Relaxed surfaces of BaCu2Al3 (P6/mmm)

Miller indices refer to the conventional cell with roughly a = 5.5 Å, c = 4.1 Å. A slab's termination, or an adsorbate's site, needn't be the most stable one. Unless it was free, the lattice is the bulk crystal's, which may come from another functional.

A (10-10) slab (6 Al, 2 Ba and 4 Cu atoms), relaxed in r2SCAN+rVV10 with the first 5 atoms held:
12
Lattice="4.1323 0 0 0 5.6416 0 0 0 23.9429" pbc="T T F"
Al 2.066 0 11.157
Ba 0 2.821 11.157
Cu 0 0 12.786
Al 2.066 1.41 13.6
Al 2.066 4.231 13.6
Cu 0 2.821 8.295
Al 2.066 1.356 8.638
Al 2.066 4.285 8.638
Cu 0 0 9.109
Cu 0 2.821 14.348
Al 2.066 2.821 15.843
Ba 0 0 16.211

A (10-10) slab (6 Al, 2 Ba and 4 Cu atoms), relaxed in r2SCAN+rVV10 with the first 6 atoms held:
12
Lattice="4.1323 0 0 0 5.6416 0 0 0 23.9429" pbc="T T F"
Cu 0 2.821 7.045
Al 2.066 1.356 7.388
Al 2.066 4.285 7.388
Cu 0 0 7.859
Al 2.066 0 9.907
Ba 0 2.821 9.907
Cu 0 0 11.651
Al 2.066 1.363 12.348
Al 2.066 4.279 12.348
Cu 0 2.821 13.085
Al 2.066 2.821 14.569
Ba 0 0 14.99

A (10-10) slab with H added as an adsorbate (12 Al, 4 Ba, 8 Cu and 1 H atoms), relaxed in r2SCAN+rVV10 with the first 12 atoms held:
25
Lattice="4.1323 5.6416 0 -4.1323 5.6416 0 0 0 23.9429" pbc="T T F"
Cu 0 2.821 7.045
Cu 0 8.462 7.045
Al -2.066 4.285 7.388
Al 2.066 4.285 7.388
Al -2.066 6.998 7.388
Al 2.066 6.998 7.388
Cu 0 0 7.859
Cu 0 5.642 7.859
Ba 0 2.821 9.907
Al -2.066 5.642 9.907
Al 2.066 5.642 9.907
Ba 0 8.462 9.907
Cu -0.002 5.608 11.678
Cu 0.002 11.25 11.678
Al -2.066 4.263 12.331
Al 2.066 4.284 12.347
Al -2.066 6.995 12.346
Al 2.066 7.032 12.339
Cu -0.015 2.862 13.13
Cu 0.015 8.504 13.13
Al 2.066 8.44 14.626
Al -2.066 8.459 14.565
Ba -0.019 0.043 14.996
Ba 0.019 5.685 14.996
H 2.066 7.216 15.833

A (10-10) slab with H added as an adsorbate (12 Al, 4 Ba, 8 Cu and 1 H atoms), relaxed in r2SCAN+rVV10 with the first 12 atoms held:
25
Lattice="4.1323 5.6416 0 -4.1323 5.6416 0 0 0 23.9429" pbc="T T F"
Cu 0 2.821 7.045
Cu 0 8.462 7.045
Al -2.066 4.285 7.388
Al 2.066 4.285 7.388
Al -2.066 6.998 7.388
Al 2.066 6.998 7.388
Cu 0 0 7.859
Cu 0 5.642 7.859
Ba 0 2.821 9.907
Al -2.066 5.642 9.907
Al 2.066 5.642 9.907
Ba 0 8.462 9.907
Cu 0 0 11.673
Cu 0 5.642 11.673
Al -2.066 4.275 12.341
Al 2.066 7.008 12.341
Al 2.066 4.273 12.391
Al -2.066 7.01 12.391
Cu 0 2.821 13.114
Cu 0 8.462 13.114
Al -2.066 2.821 14.579
Al 2.066 2.821 14.568
Ba 0 0 14.988
Ba 0 5.642 14.988
H 2.066 2.821 16.235
